Relaxed structures from a DFT study of these cases:
- a 2-atom Mo cluster on monolayer MoSe2
- a single Mo adatom on monolayer MoSe2
- a 3-atom Mo cluster on monolayer MoSe2
- a 4-atom Mo cluster on monolayer MoSe2
- a 5-atom Mo cluster on monolayer MoSe2
- a 6-atom Mo cluster on monolayer MoSe2

They can include metastable forms and reference structures, such as a clean host or a free molecule. Learned potentials proposed many of the starting structures, and made any amorphous part.

A slab (Mo20Se32), relaxed in PBEsol:
52
Lattice="13.0708 0 0 6.5354 11.3196 0 0 0 21.5617" pbc="T T F"
Se 1.647 0.904 1.899
Se 8.16 0.933 1.941
Se 11.426 0.937 1.92
Se 9.797 3.783 1.918
Se 13.043 3.804 1.899
Se 8.17 6.604 1.941
Se 6.541 9.422 1.918
Se 16.324 9.43 1.941
Se 4.906 0.957 1.987
Se 3.298 3.791 2.017
Se 6.53 3.77 1.965
Se 4.896 6.6 1.965
Se 11.453 6.617 1.956
Se 14.718 6.601 1.986
Se 9.822 9.44 1.956
Se 13.083 9.44 1.981
Mo 14.628 2.786 3.545
Mo 3.259 0.006 3.621
Mo 6.546 0.016 3.642
Mo 8.193 2.815 3.597
Mo 11.43 2.837 3.574
Mo 13.072 5.649 3.621
Mo 6.534 5.659 3.607
Mo 9.811 5.658 3.6
Mo 8.172 8.498 3.6
Mo 11.443 8.493 3.63
Mo 14.724 8.491 3.642
Mo 17.971 8.518 3.597
Mo 6.538 11.31 3.574
Mo 16.335 11.318 3.604
Mo 4.941 2.814 3.653
Mo 16.344 5.701 3.653
Se 11.446 0.948 5.239
Se 1.599 0.931 5.259
Se 8.193 0.954 5.287
Se 3.048 3.646 5.331
Se 13.043 3.75 5.259
Se 6.624 3.799 5.31
Se 9.824 3.769 5.258
Se 8.188 6.614 5.259
Se 11.432 6.595 5.28
Se 4.968 6.667 5.31
Se 9.794 9.433 5.28
Se 13.081 9.439 5.295
Se 16.36 9.449 5.288
Se 6.542 9.453 5.257
Se 4.91 0.898 5.374
Se 14.67 6.633 5.374
Mo 4.828 3.032 6.818
Mo 3.406 5.495 6.818
Mo 5.431 5.022 8.142
Mo 3.589 3.958 8.696

A slab (Mo20Se32), relaxed in rev-vdW-DF2:
52
Lattice="13.2148 0 0 6.6074 11.4444 0 0 0 21.7994" pbc="T T F"
Se 1.664 0.916 1.932
Se 13.188 3.844 1.932
Se 8.25 0.942 1.973
Se 11.554 0.949 1.954
Se 4.96 0.961 2.016
Se 3.33 3.83 2.042
Se 6.606 3.812 1.992
Se 9.907 3.825 1.95
Se 4.952 6.676 1.992
Se 8.262 6.677 1.971
Se 11.578 6.689 1.989
Se 14.875 6.677 2.016
Se 6.614 9.528 1.95
Se 9.93 9.543 1.989
Se 13.226 9.543 2.013
Se 16.504 9.535 1.973
Mo 8.285 2.845 3.636
Mo 14.791 2.817 3.586
Mo 11.556 2.869 3.618
Mo 6.607 5.722 3.643
Mo 9.918 5.721 3.642
Mo 8.262 8.59 3.642
Mo 18.17 8.614 3.636
Mo 6.611 11.435 3.617
Mo 16.515 11.442 3.645
Mo 3.296 0.005 3.663
Mo 6.618 0.014 3.683
Mo 4.993 2.841 3.686
Mo 13.215 5.713 3.663
Mo 16.52 5.765 3.686
Mo 11.569 8.587 3.672
Mo 14.884 8.585 3.684
Se 1.618 0.942 5.309
Se 8.284 0.964 5.337
Se 11.571 0.958 5.29
Se 6.687 3.836 5.349
Se 9.93 3.811 5.309
Se 13.188 3.792 5.309
Se 5.014 6.734 5.349
Se 8.275 6.685 5.31
Se 11.558 6.668 5.332
Se 9.902 9.536 5.332
Se 13.225 9.543 5.348
Se 6.613 9.555 5.309
Se 16.54 9.553 5.337
Se 4.966 0.912 5.425
Se 3.099 3.697 5.373
Se 14.835 6.706 5.425
Mo 4.878 3.076 6.902
Mo 3.452 5.548 6.902
Mo 5.469 5.065 8.256
Mo 3.608 3.991 8.784

A slab (Mo21Se32), relaxed in r2SCAN+rVV10:
53
Lattice="13.2152 0 0 6.6076 11.4447 0 0 0 21.8" pbc="T T F"
Se 1.641 0.96 1.984
Se 4.969 0.961 1.986
Se 8.263 0.959 2.013
Se 11.56 0.96 2.012
Se 3.303 3.804 1.992
Se 6.611 3.815 2.002
Se 9.913 3.824 2.015
Se 13.215 3.813 2.002
Se 4.95 6.67 1.983
Se 8.257 6.672 2.002
Se 11.567 6.67 2.002
Se 14.872 6.671 1.984
Se 6.603 9.538 2.002
Se 9.912 9.536 2.003
Se 13.22 9.537 1.998
Se 16.518 9.538 1.998
Mo 3.302 0.034 3.632
Mo 3.303 5.714 3.643
Mo 6.586 5.727 3.649
Mo 13.238 5.724 3.649
Mo 4.947 8.563 3.643
Mo 14.873 8.564 3.644
Mo 0.007 0.01 3.657
Mo 6.599 0.005 3.656
Mo 1.651 2.855 3.654
Mo 4.956 2.859 3.653
Mo 8.259 2.868 3.669
Mo 11.566 2.866 3.668
Mo 9.91 5.734 3.664
Mo 8.243 8.573 3.654
Mo 11.581 8.573 3.652
Mo 16.519 11.44 3.668
Se 1.658 0.954 5.321
Se 4.947 0.957 5.319
Se 8.256 0.954 5.321
Se 11.563 0.954 5.324
Se 3.303 3.816 5.309
Se 6.599 3.819 5.314
Se 9.913 3.82 5.325
Se 13.225 3.817 5.318
Se 4.94 6.667 5.316
Se 8.238 6.684 5.339
Se 11.587 6.681 5.334
Se 14.883 6.665 5.317
Se 6.606 9.531 5.326
Se 13.214 9.529 5.33
Se 16.518 9.524 5.312
Se 9.913 9.558 5.28
Mo 7.274 9.344 7.828
Mo 12.55 9.325 7.835
Mo 9.912 9.399 7.806
Mo 8.354 7.589 7.869
Mo 11.457 7.578 7.866

A slab (Mo21Se32), relaxed in r2SCAN+rVV10:
53
Lattice="13.2152 0 0 6.6076 11.4447 0 0 0 21.8" pbc="T T F"
Se 1.653 0.954 1.985
Se 4.946 0.952 1.972
Se 8.268 0.957 1.971
Se 11.567 0.962 1.985
Se 6.617 3.818 1.991
Se 9.924 3.816 1.979
Se 13.22 3.819 2
Se 8.247 6.672 1.991
Se 11.562 6.674 1.987
Se 14.881 6.672 2.028
Se 6.605 9.534 1.991
Se 9.903 9.536 1.993
Se 13.212 9.536 1.971
Se 16.526 9.542 1.976
Se 3.307 3.848 2.061
Se 4.927 6.668 2.05
Mo 3.301 0.002 3.649
Mo 6.608 0.001 3.624
Mo 9.912 0 3.638
Mo 13.214 0.001 3.642
Mo 4.992 2.833 3.641
Mo 8.282 2.856 3.634
Mo 11.56 2.862 3.646
Mo 9.906 5.718 3.643
Mo 11.563 8.585 3.643
Mo 14.876 8.624 3.64
Mo 14.85 2.84 3.658
Mo 6.61 5.71 3.654
Mo 13.198 5.717 3.651
Mo 16.499 5.744 3.724
Mo 8.254 8.579 3.652
Mo 18.16 8.617 3.661
Se 1.64 0.934 5.319
Se 4.979 0.927 5.302
Se 8.262 0.952 5.288
Se 11.557 0.952 5.299
Se 6.635 3.808 5.324
Se 9.916 3.811 5.305
Se 13.221 3.817 5.347
Se 8.261 6.671 5.309
Se 11.541 6.679 5.303
Se 14.768 6.762 5.331
Se 9.911 9.535 5.302
Se 6.614 9.557 5.313
Se 13.208 9.562 5.292
Se 16.512 9.563 5.32
Se 5.038 6.755 5.397
Se 3.318 3.59 5.454
Mo 16.376 5.598 6.82
Mo 5.128 4.026 7.485
Mo 14.194 4.628 7.778
Mo 5.234 6.056 7.977
Mo 2.51 3.309 8.226

A slab (Mo21Se32), relaxed in r2SCAN+rVV10:
53
Lattice="13.2152 0 0 6.6076 11.4447 0 0 0 21.8" pbc="T T F"
Se 1.652 0.963 1.97
Se 4.956 0.954 1.986
Se 8.257 0.953 1.999
Se 11.559 0.952 1.983
Se 3.302 3.819 1.983
Se 6.611 3.817 1.983
Se 9.905 3.81 1.979
Se 13.217 3.82 1.982
Se 4.96 6.689 2.007
Se 8.26 6.694 2.044
Se 11.566 6.671 1.994
Se 14.866 6.681 1.98
Se 6.618 9.534 2.025
Se 9.883 9.532 2.029
Se 13.216 9.538 1.983
Se 16.524 9.534 1.999
Mo 3.287 0.035 3.647
Mo 13.23 0.033 3.642
Mo 1.65 2.86 3.642
Mo 4.956 2.866 3.64
Mo 11.563 2.86 3.637
Mo 9.932 5.694 3.649
Mo 13.232 5.722 3.644
Mo 16.502 5.723 3.636
Mo 11.576 8.581 3.638
Mo 14.863 8.58 3.649
Mo 8.256 2.865 3.653
Mo 6.601 5.698 3.659
Mo 8.242 8.591 3.691
Mo 18.164 8.588 3.667
Mo 13.21 11.44 3.651
Mo 16.52 11.443 3.654
Se 1.649 0.974 5.321
Se 4.955 0.972 5.306
Se 8.255 0.954 5.306
Se 11.563 0.968 5.301
Se 3.297 3.817 5.295
Se 6.596 3.797 5.322
Se 9.929 3.788 5.311
Se 13.219 3.815 5.295
Se 4.95 6.662 5.333
Se 11.577 6.685 5.323
Se 14.871 6.671 5.311
Se 13.211 9.535 5.311
Se 16.502 9.538 5.316
Se 8.277 6.473 5.443
Se 6.545 9.61 5.36
Se 10.001 9.613 5.357
Mo 8.217 8.508 6.832
Mo 10.327 7.113 7.625
Mo 5.882 7.644 7.626
Mo 7.445 6.366 8.02
Mo 10.445 9.14 7.975

A slab (Mo21Se32, net moment 2 μB), relaxed in r2SCAN+rVV10:
53
Lattice="13.2152 0 0 6.6076 11.4447 0 0 0 21.8" pbc="T T F"
Se 1.662 0.953 1.988
Se 4.959 0.953 1.992
Se 8.267 0.959 2.002
Se 11.582 0.963 2.015
Se 3.297 3.811 1.993
Se 6.604 3.822 1.983
Se 9.929 3.825 2.015
Se 13.198 3.805 2.032
Se 4.951 6.674 1.998
Se 8.257 6.677 1.987
Se 11.567 6.684 1.989
Se 14.86 6.672 1.993
Se 6.608 9.533 1.986
Se 9.916 9.54 1.992
Se 13.216 9.54 1.992
Se 16.523 9.531 1.983
Mo 4.955 2.862 3.646
Mo 8.257 2.882 3.643
Mo 8.261 8.584 3.644
Mo 14.868 8.583 3.647
Mo 16.535 11.433 3.641
Mo 3.307 0 3.653
Mo 1.667 2.835 3.657
Mo 11.54 2.848 3.658
Mo 6.608 5.721 3.651
Mo 13.2 5.748 3.658
Mo 16.511 5.718 3.652
Mo 9.916 5.754 3.653
Mo 11.565 8.585 3.654
Mo 18.17 8.585 3.651
Mo 6.64 11.432 3.652
Mo 13.208 11.44 3.65
Se 1.664 0.944 5.325
Se 4.957 0.955 5.309
Se 8.282 0.967 5.309
Se 3.312 3.811 5.31
Se 6.599 3.814 5.307
Se 13.251 3.834 5.329
Se 4.952 6.675 5.304
Se 8.254 6.693 5.31
Se 11.561 6.691 5.326
Se 14.868 6.685 5.31
Se 6.619 9.524 5.31
Se 9.913 9.537 5.306
Se 13.216 9.538 5.309
Se 16.514 9.532 5.307
Se 11.578 0.797 5.405
Se 9.78 3.906 5.41
Mo 11.49 2.822 6.868
Mo 9.108 1.454 7.761
Mo 11.178 0.577 8.106
Mo 9.403 3.684 8.13
Mo 11.19 2.653 9.226

A slab (Mo21Se32), relaxed in PBEsol:
53
Lattice="13.0708 0 0 6.5354 11.3196 0 0 0 21.5617" pbc="T T F"
Se 1.632 0.943 1.941
Se 4.891 0.935 1.917
Se 8.18 0.947 1.921
Se 11.443 0.948 1.939
Se 6.549 3.779 1.935
Se 9.817 3.774 1.93
Se 8.154 6.601 1.945
Se 11.436 6.601 1.941
Se 13.069 9.428 1.924
Se 16.349 9.435 1.933
Se 3.271 3.809 2.011
Se 13.077 3.783 1.95
Se 4.864 6.598 2.008
Se 14.722 6.595 1.983
Se 6.53 9.427 1.953
Se 9.791 9.434 1.951
Mo 3.266 0.006 3.611
Mo 6.537 0.001 3.578
Mo 9.803 0 3.599
Mo 13.068 0.002 3.607
Mo 4.946 2.796 3.589
Mo 8.191 2.827 3.591
Mo 11.437 2.829 3.602
Mo 14.686 2.812 3.615
Mo 6.532 5.649 3.614
Mo 9.797 5.654 3.602
Mo 13.055 5.66 3.615
Mo 8.161 8.484 3.617
Mo 11.437 8.491 3.603
Mo 14.715 8.527 3.6
Mo 17.959 8.519 3.631
Mo 16.316 5.681 3.695
Se 1.624 0.932 5.295
Se 4.931 0.917 5.268
Se 8.17 0.941 5.251
Se 11.428 0.944 5.267
Se 6.559 3.766 5.285
Se 9.81 3.767 5.268
Se 13.082 3.778 5.316
Se 8.167 6.594 5.278
Se 11.41 6.607 5.271
Se 14.592 6.697 5.306
Se 9.804 9.433 5.269
Se 6.542 9.454 5.286
Se 13.064 9.461 5.258
Se 16.328 9.459 5.292
Se 3.292 3.538 5.38
Se 4.992 6.677 5.372
Mo 16.203 5.52 6.77
Mo 5.092 3.979 7.424
Mo 14.025 4.47 7.686
Mo 5.179 6.009 7.939
Mo 2.479 3.165 7.982

A slab (Mo21Se32), relaxed in rev-vdW-DF2:
53
Lattice="13.2148 0 0 6.6074 11.4444 0 0 0 21.7994" pbc="T T F"
Se 4.947 0.947 1.947
Se 1.651 0.957 1.971
Se 8.27 0.96 1.954
Se 11.568 0.963 1.971
Se 3.306 3.846 2.043
Se 6.621 3.82 1.969
Se 9.925 3.815 1.965
Se 13.222 3.822 1.986
Se 4.922 6.669 2.038
Se 8.244 6.671 1.977
Se 11.562 6.673 1.972
Se 14.882 6.669 2.014
Se 6.603 9.532 1.978
Se 9.9 9.535 1.978
Se 13.213 9.533 1.952
Se 16.528 9.543 1.96
Mo 3.302 0.003 3.647
Mo 6.609 0.001 3.619
Mo 9.912 0.002 3.638
Mo 13.212 0.001 3.643
Mo 4.998 2.828 3.631
Mo 8.281 2.859 3.634
Mo 11.564 2.863 3.647
Mo 9.905 5.716 3.643
Mo 11.564 8.584 3.641
Mo 14.877 8.625 3.637
Mo 14.85 2.843 3.663
Mo 6.605 5.709 3.657
Mo 13.199 5.719 3.656
Mo 16.497 5.74 3.732
Mo 8.251 8.577 3.654
Mo 18.157 8.617 3.664
Se 1.641 0.933 5.338
Se 4.982 0.924 5.314
Se 8.26 0.952 5.302
Se 11.556 0.954 5.317
Se 6.625 3.806 5.34
Se 9.917 3.811 5.322
Se 8.259 6.668 5.327
Se 11.537 6.681 5.321
Se 14.759 6.771 5.348
Se 9.911 9.536 5.316
Se 6.612 9.557 5.332
Se 13.208 9.564 5.306
Se 16.509 9.564 5.338
Se 3.331 3.58 5.446
Se 13.227 3.822 5.372
Se 5.038 6.753 5.412
Mo 16.374 5.588 6.842
Mo 5.144 4.066 7.535
Mo 14.193 4.571 7.818
Mo 5.21 6.108 8.03
Mo 2.511 3.288 8.19

A slab (Mo21Se32, net moment 2 μB), relaxed in PBEsol:
53
Lattice="13.0708 0 0 6.5354 11.3196 0 0 0 21.5617" pbc="T T F"
Se 1.641 0.944 1.939
Se 4.902 0.942 1.945
Se 8.171 0.945 1.949
Se 3.261 3.77 1.95
Se 6.532 3.779 1.936
Se 8.167 6.603 1.939
Se 11.442 6.608 1.94
Se 6.535 9.431 1.939
Se 9.808 9.435 1.946
Se 13.07 9.434 1.946
Se 16.341 9.428 1.936
Se 11.45 0.96 1.97
Se 9.824 3.776 1.971
Se 13.057 3.766 1.986
Se 4.899 6.602 1.955
Se 14.698 6.599 1.95
Mo 3.267 0.001 3.613
Mo 1.644 2.805 3.619
Mo 4.904 2.83 3.606
Mo 8.164 2.838 3.6
Mo 11.429 2.825 3.629
Mo 6.54 5.657 3.612
Mo 9.811 5.688 3.61
Mo 13.055 5.681 3.62
Mo 16.332 5.656 3.615
Mo 8.169 8.49 3.602
Mo 11.438 8.488 3.614
Mo 14.705 8.492 3.607
Mo 17.972 8.495 3.611
Mo 6.565 11.312 3.609
Mo 13.062 11.315 3.61
Mo 16.343 11.312 3.599
Se 1.64 0.934 5.295
Se 4.9 0.943 5.274
Se 8.192 0.957 5.281
Se 3.279 3.767 5.276
Se 6.532 3.769 5.275
Se 13.121 3.802 5.315
Se 4.901 6.603 5.269
Se 8.167 6.618 5.274
Se 11.432 6.613 5.296
Se 14.705 6.616 5.276
Se 6.548 9.424 5.274
Se 9.803 9.433 5.271
Se 13.069 9.432 5.275
Se 16.334 9.434 5.275
Se 11.446 0.79 5.355
Se 9.673 3.858 5.359
Mo 11.371 2.794 6.811
Mo 9.001 1.431 7.707
Mo 11.069 0.565 8.061
Mo 9.304 3.657 8.082
Mo 11.06 2.614 9.181

A slab (Mo21Se32, net moment 2 μB), relaxed in rev-vdW-DF2:
53
Lattice="13.2148 0 0 6.6074 11.4444 0 0 0 21.7994" pbc="T T F"
Se 1.66 0.955 1.971
Se 4.957 0.952 1.978
Se 8.261 0.955 1.982
Se 11.577 0.966 1.999
Se 3.297 3.811 1.981
Se 6.603 3.82 1.967
Se 9.929 3.82 1.999
Se 13.204 3.809 2.014
Se 4.951 6.673 1.985
Se 8.257 6.676 1.969
Se 11.568 6.682 1.971
Se 14.86 6.672 1.982
Se 6.607 9.534 1.968
Se 9.917 9.54 1.977
Se 13.214 9.539 1.978
Se 16.521 9.531 1.967
Mo 4.957 2.861 3.647
Mo 8.254 2.87 3.641
Mo 9.918 5.753 3.649
Mo 8.26 8.584 3.641
Mo 14.867 8.585 3.648
Mo 6.639 11.434 3.648
Mo 16.523 11.436 3.64
Mo 3.304 0.001 3.654
Mo 1.662 2.836 3.66
Mo 11.555 2.857 3.66
Mo 6.611 5.72 3.651
Mo 13.199 5.744 3.66
Mo 16.511 5.718 3.656
Mo 11.564 8.582 3.655
Mo 18.17 8.588 3.651
Mo 13.206 11.439 3.652
Se 1.659 0.944 5.344
Se 4.955 0.954 5.326
Se 8.284 0.969 5.333
Se 3.313 3.808 5.327
Se 6.602 3.812 5.323
Se 4.955 6.676 5.32
Se 8.256 6.692 5.324
Se 11.558 6.687 5.345
Se 14.866 6.687 5.327
Se 6.62 9.526 5.323
Se 9.91 9.537 5.321
Se 13.214 9.536 5.327
Se 16.514 9.535 5.324
Se 11.574 0.806 5.399
Se 13.261 3.841 5.364
Se 9.787 3.897 5.403
Mo 11.495 2.824 6.889
Mo 9.109 1.453 7.801
Mo 11.191 0.579 8.145
Mo 9.413 3.694 8.168
Mo 11.197 2.654 9.265

A slab (Mo22Se32), relaxed in r2SCAN+rVV10:
54
Lattice="13.2152 0 0 6.6076 11.4447 0 0 0 21.8" pbc="T T F"
Se 8.258 0.92 1.945
Se 1.66 0.963 2.002
Se 4.949 0.968 2.036
Se 11.581 0.955 1.975
Se 3.324 3.802 2.017
Se 9.946 3.84 1.967
Se 13.236 3.821 1.988
Se 4.969 6.672 1.987
Se 8.234 6.663 2.044
Se 11.536 6.678 2.011
Se 14.844 6.682 1.966
Se 6.625 9.545 1.979
Se 9.893 9.54 2.014
Se 13.193 9.543 1.993
Se 16.517 9.53 1.961
Se 6.605 3.814 2.056
Mo 8.347 2.805 3.605
Mo 11.578 2.864 3.633
Mo 13.208 5.726 3.647
Mo 16.5 5.738 3.607
Mo 4.971 8.607 3.618
Mo 14.86 8.586 3.63
Mo 16.523 11.439 3.616
Mo 0.004 0.002 3.652
Mo 3.279 0.004 3.67
Mo 6.63 0 3.654
Mo 1.652 2.862 3.664
Mo 4.942 2.858 3.691
Mo 6.572 5.74 3.689
Mo 9.902 5.701 3.678
Mo 8.23 8.594 3.67
Mo 11.549 8.587 3.663
Se 8.3 0.928 5.297
Se 1.637 0.962 5.328
Se 11.56 0.952 5.284
Se 9.945 3.786 5.31
Se 13.207 3.817 5.306
Se 4.837 6.736 5.337
Se 11.563 6.675 5.315
Se 14.852 6.692 5.293
Se 6.585 9.548 5.32
Se 9.894 9.536 5.322
Se 13.226 9.53 5.302
Se 16.522 9.55 5.273
Se 4.956 0.898 5.358
Se 6.813 3.699 5.362
Se 3.232 3.92 5.414
Se 8.249 6.689 5.385
Mo 5.073 2.959 6.897
Mo 6.379 5.529 6.901
Mo 3.926 5.045 7.804
Mo 7.058 3.54 8.423
Mo 6.006 5.494 9.247
Mo 4.801 3.366 9.267

A slab (Mo22Se32), relaxed in r2SCAN+rVV10:
54
Lattice="13.2152 0 0 6.6076 11.4447 0 0 0 21.8" pbc="T T F"
Se 1.654 0.955 2.006
Se 4.976 0.979 1.954
Se 8.268 0.954 2.01
Se 11.562 0.953 2.014
Se 3.297 3.828 1.99
Se 6.612 3.817 1.997
Se 9.916 3.805 2.012
Se 13.221 3.806 2.004
Se 4.955 6.676 1.994
Se 8.262 6.651 1.986
Se 11.569 6.657 1.985
Se 14.872 6.685 1.998
Se 6.578 9.544 1.978
Se 9.898 9.539 1.982
Se 13.214 9.542 2.02
Se 16.507 9.539 2.014
Mo 3.353 0.037 3.623
Mo 6.588 0.033 3.65
Mo 4.945 2.872 3.638
Mo 6.602 5.723 3.649
Mo 13.233 5.718 3.65
Mo 8.212 8.567 3.614
Mo 11.551 8.55 3.639
Mo 1.668 2.872 3.659
Mo 8.256 2.861 3.667
Mo 11.572 2.859 3.674
Mo 9.922 5.719 3.661
Mo 16.521 5.729 3.656
Mo 14.873 8.57 3.674
Mo 18.165 8.58 3.657
Mo 6.601 11.43 3.66
Mo 16.524 11.441 3.677
Se 9.861 9.539 5.215
Se 1.685 0.944 5.337
Se 4.962 0.983 5.328
Se 8.251 0.955 5.325
Se 11.575 0.951 5.335
Se 3.312 3.828 5.321
Se 6.595 3.819 5.314
Se 9.91 3.81 5.328
Se 13.23 3.814 5.325
Se 4.955 6.675 5.319
Se 8.271 6.692 5.342
Se 11.573 6.654 5.314
Se 14.875 6.67 5.33
Se 6.601 9.524 5.316
Se 16.524 9.529 5.329
Se 13.187 9.534 5.361
Mo 9.791 9.544 7.724
Mo 12.178 9.544 7.738
Mo 2.487 0.413 7.83
Mo 9.129 7.243 7.83
Mo 11.264 7.24 7.845
Mo 4.614 0.428 7.853

A slab (Mo22Se32), relaxed in r2SCAN+rVV10:
54
Lattice="13.2152 0 0 6.6076 11.4447 0 0 0 21.8" pbc="T T F"
Se 1.65 0.949 2.019
Se 4.958 0.95 2.004
Se 8.254 0.961 1.997
Se 11.566 0.955 2.003
Se 3.305 3.772 1.972
Se 6.609 3.812 2.002
Se 9.899 3.813 1.99
Se 13.209 3.787 1.995
Se 4.995 6.694 1.971
Se 8.265 6.676 2.004
Se 11.539 6.679 1.994
Se 14.859 6.677 1.976
Se 6.612 9.54 2.019
Se 9.908 9.537 2.015
Se 13.192 9.557 1.987
Se 16.545 9.559 1.987
Mo 11.538 2.871 3.649
Mo 3.365 5.687 3.581
Mo 13.168 5.693 3.62
Mo 14.866 8.645 3.605
Mo 3.312 0.001 3.671
Mo 6.613 0.011 3.664
Mo 9.9 0.015 3.651
Mo 13.211 0.003 3.673
Mo 1.658 2.87 3.67
Mo 4.957 2.854 3.656
Mo 8.261 2.862 3.663
Mo 6.614 5.722 3.655
Mo 9.904 5.701 3.661
Mo 4.949 8.574 3.669
Mo 8.263 8.575 3.672
Mo 11.569 8.582 3.665
Se 14.9 6.67 5.13
Se 1.656 0.952 5.323
Se 4.964 0.961 5.327
Se 8.261 0.96 5.325
Se 11.548 0.967 5.316
Se 3.305 3.82 5.34
Se 6.607 3.814 5.314
Se 9.906 3.811 5.333
Se 4.957 6.671 5.338
Se 8.26 6.661 5.324
Se 6.609 9.534 5.322
Se 9.912 9.537 5.324
Se 13.211 3.782 5.377
Se 11.54 6.688 5.367
Se 13.201 9.547 5.352
Se 16.538 9.56 5.359
Mo 13.483 5.853 6.94
Mo 14.902 8.262 7
Mo 16.073 6.003 7.202
Mo 13.364 7.484 8.96
Mo 14.505 5.425 9.107
Mo 15.733 7.531 9.15

A slab (Mo22Se32), relaxed in r2SCAN+rVV10:
54
Lattice="13.2152 0 0 6.6076 11.4447 0 0 0 21.8" pbc="T T F"
Se 4.953 0.944 1.996
Se 1.648 0.962 1.986
Se 8.271 0.956 2.025
Se 11.563 0.953 2.007
Se 3.296 3.81 1.989
Se 6.607 3.769 1.968
Se 9.922 3.794 1.999
Se 13.221 3.808 1.986
Se 4.916 6.698 1.968
Se 8.264 6.679 1.984
Se 11.591 6.689 1.99
Se 14.857 6.679 1.996
Se 13.221 9.54 2.015
Se 16.526 9.546 2.025
Se 6.595 9.558 1.999
Se 9.936 9.554 1.99
Mo 3.283 0.013 3.648
Mo 4.946 2.853 3.645
Mo 6.529 5.677 3.586
Mo 9.969 5.701 3.623
Mo 13.216 5.698 3.648
Mo 16.508 5.718 3.645
Mo 8.27 8.644 3.623
Mo 0.015 0.021 3.654
Mo 6.604 0.005 3.667
Mo 9.925 0.008 3.683
Mo 8.255 2.88 3.676
Mo 11.59 2.864 3.653
Mo 14.864 2.86 3.656
Mo 4.97 8.57 3.675
Mo 11.559 8.581 3.668
Mo 14.87 8.578 3.667
Se 8.211 6.648 5.111
Se 1.652 0.962 5.328
Se 4.937 0.958 5.313
Se 8.255 0.96 5.327
Se 11.586 0.967 5.326
Se 3.298 3.811 5.306
Se 6.578 3.801 5.331
Se 13.223 3.811 5.328
Se 4.929 6.657 5.331
Se 14.862 6.658 5.313
Se 13.225 9.543 5.319
Se 16.523 9.53 5.327
Se 9.919 3.803 5.387
Se 11.595 6.696 5.38
Se 6.601 9.549 5.387
Se 9.944 9.555 5.379
Mo 9.621 5.935 6.952
Mo 8.298 8.224 6.954
Mo 6.92 5.903 7.177
Mo 8.348 5.16 8.928
Mo 6.992 7.506 8.929
Mo 9.349 7.301 9.075

A slab (Mo22Se32), relaxed in r2SCAN+rVV10:
54
Lattice="13.2152 0 0 6.6076 11.4447 0 0 0 21.8" pbc="T T F"
Se 1.76 1.014 1.833
Se 6.609 9.414 1.833
Se 5.034 0.938 1.886
Se 3.337 3.817 1.941
Se 6.654 3.789 1.907
Se 4.971 6.646 1.942
Se 8.312 6.617 1.887
Se 11.633 6.641 1.926
Se 9.973 9.501 1.876
Se 13.28 9.494 1.925
Se 8.348 0.916 1.978
Se 11.575 0.947 1.971
Se 9.989 3.758 1.978
Se 13.228 3.787 2.007
Se 14.896 6.66 1.983
Se 16.55 9.54 2.007
Mo 6.74 11.369 3.38
Mo 8.303 8.534 3.516
Mo 9.976 11.432 3.515
Mo 5.004 2.84 3.57
Mo 1.707 2.852 3.607
Mo 8.274 2.853 3.591
Mo 3.339 5.702 3.623
Mo 6.65 5.691 3.571
Mo 9.973 5.729 3.57
Mo 13.236 5.711 3.635
Mo 4.991 8.54 3.607
Mo 11.61 8.556 3.572
Mo 14.888 8.571 3.635
Mo 13.24 11.388 3.569
Mo 11.627 2.794 3.681
Mo 16.608 11.423 3.681
Se 1.708 0.911 5.191
Se 4.98 0.92 5.212
Se 8.221 0.956 5.234
Se 6.624 3.805 5.241
Se 9.89 3.846 5.236
Se 8.301 6.672 5.213
Se 6.673 9.51 5.191
Se 9.939 9.522 5.174
Se 3.371 3.783 5.256
Se 5.017 6.634 5.256
Se 11.584 6.681 5.263
Se 14.903 6.655 5.289
Se 13.221 9.518 5.263
Se 13.264 3.773 5.379
Se 16.579 9.516 5.38
Mo 12.196 0.589 5.582
Mo 10.052 0.264 6.86
Mo 11.408 2.608 6.863
Mo 13.556 1.52 7.468
Mo 18.671 10.384 7.462
Se 9.515 2.137 8.557
Mo 11.707 0.867 8.772

A slab (Mo22Se32, net moment 2 μB), relaxed in PBEsol:
54
Lattice="13.0708 0 0 6.5354 11.3196 0 0 0 21.5617" pbc="T T F"
Se 4.923 0.962 1.922
Se 3.258 3.785 1.941
Se 6.541 3.779 1.95
Se 4.904 6.604 1.949
Se 8.171 6.58 1.939
Se 11.438 6.582 1.94
Se 14.71 6.615 1.947
Se 6.507 9.444 1.932
Se 9.792 9.432 1.934
Se 1.632 0.945 1.954
Se 8.177 0.945 1.962
Se 11.437 0.94 1.973
Se 9.806 3.763 1.967
Se 13.078 3.762 1.956
Se 13.072 9.44 1.964
Se 16.325 9.434 1.97
Mo 3.297 0.03 3.584
Mo 6.531 0.019 3.619
Mo 1.651 2.834 3.619
Mo 4.891 2.849 3.595
Mo 8.163 2.83 3.628
Mo 11.446 2.83 3.633
Mo 6.533 5.662 3.613
Mo 9.807 5.657 3.624
Mo 13.091 5.655 3.604
Mo 16.338 5.666 3.612
Mo 8.124 8.476 3.575
Mo 11.435 8.465 3.591
Mo 14.699 8.48 3.633
Mo 17.969 8.489 3.617
Mo 6.539 11.306 3.626
Mo 16.336 11.317 3.636
Se 9.764 9.43 5.178
Se 1.668 0.931 5.314
Se 8.164 0.947 5.298
Se 11.445 0.94 5.296
Se 4.906 0.969 5.282
Se 3.276 3.786 5.288
Se 6.52 3.777 5.283
Se 9.802 3.769 5.297
Se 13.086 3.777 5.287
Se 4.895 6.602 5.282
Se 8.183 6.624 5.312
Se 11.45 6.575 5.282
Se 14.713 6.595 5.294
Se 6.534 9.42 5.29
Se 13.037 9.439 5.329
Se 16.34 9.424 5.293
Mo 9.693 9.447 7.689
Mo 12.066 9.487 7.681
Mo 2.452 0.414 7.769
Mo 4.576 0.442 7.777
Mo 9.048 7.156 7.756
Mo 11.172 7.167 7.753
